Relaxed surfaces of Zr15N16 (Im-3m)

Miller indices refer to the conventional cell with roughly a = 9.1 Å. A slab's termination, or an adsorbate's site, needn't be the most stable one. Unless it was free, the lattice is the bulk crystal's, which may come from another functional.

A (100) slab (48 N and 45 Zr atoms), relaxed in r2SCAN with the first 31 atoms held:
93
Lattice="9.1444 0 0 0 9.1444 0 0 0 26.4986" pbc="T T F"
Zr 0 0 12.072
N 2.286 0 12.072
Zr 4.572 0 12.072
N 6.858 0 12.072
N 4.572 2.218 12.072
N 0 2.286 12.072
Zr 2.324 2.324 12.072
Zr 6.82 2.324 12.072
Zr 0 4.572 12.072
N 2.218 4.572 12.072
N 6.926 4.572 12.072
Zr 2.324 6.82 12.072
Zr 6.82 6.82 12.072
N 0 6.858 12.072
N 4.572 6.926 12.072
N 0 0 14.29
Zr 4.572 2.324 14.32
Zr 2.324 4.572 14.32
Zr 6.82 4.572 14.32
Zr 4.572 6.82 14.32
Zr 2.248 0 14.397
N 4.572 0 14.358
Zr 6.897 0 14.397
Zr 0 2.248 14.397
N 2.286 2.286 14.358
N 6.858 2.286 14.358
N 0 4.572 14.358
N 4.572 4.572 14.426
Zr 0 6.897 14.397
N 2.286 6.858 14.358
N 6.858 6.858 14.358
N 2.422 0 7.542
N 6.722 0 7.542
N 4.572 2.286 7.463
N 0 2.422 7.542
N 2.286 4.572 7.463
Zr 4.572 4.572 7.49
N 6.858 4.572 7.463
N 0 6.722 7.542
N 4.572 6.858 7.463
Zr 4.572 0 7.606
Zr 2.214 2.214 7.609
Zr 6.931 2.214 7.609
Zr 0 4.572 7.606
Zr 2.214 6.931 7.609
Zr 6.931 6.931 7.609
N 4.572 4.572 9.577
N 0 0 9.846
Zr 2.222 0 9.79
N 4.572 0 9.761
Zr 6.922 0 9.79
Zr 0 2.222 9.79
N 2.285 2.285 9.756
Zr 4.572 2.316 9.811
N 6.86 2.285 9.756
N 0 4.572 9.761
Zr 2.316 4.572 9.811
Zr 6.828 4.572 9.811
Zr 4.572 6.828 9.811
Zr 0 6.922 9.79
N 2.285 6.86 9.756
N 6.86 6.86 9.756
Zr 4.572 0 16.608
Zr 2.254 2.254 16.633
N 4.572 2.276 16.648
Zr 6.89 2.254 16.633
Zr 0 4.572 16.608
N 2.276 4.572 16.648
N 6.868 4.572 16.648
Zr 2.254 6.89 16.633
N 4.572 6.868 16.648
Zr 6.89 6.89 16.633
N 2.319 0 16.672
N 6.825 0 16.672
N 0 2.319 16.672
Zr 4.572 4.572 16.682
N 0 6.825 16.672
Zr 2.227 0 18.787
Zr 6.917 0 18.787
Zr 0 2.227 18.787
Zr 4.572 2.269 18.815
Zr 2.269 4.572 18.815
Zr 6.876 4.572 18.815
Zr 0 6.917 18.787
Zr 4.572 6.876 18.815
N 4.572 0 18.946
N 0 4.572 18.946
N 2.279 2.279 18.955
N 6.866 2.279 18.955
N 4.572 4.572 19.025
N 2.279 6.866 18.955
N 6.866 6.866 18.955
N 0 0 19.11
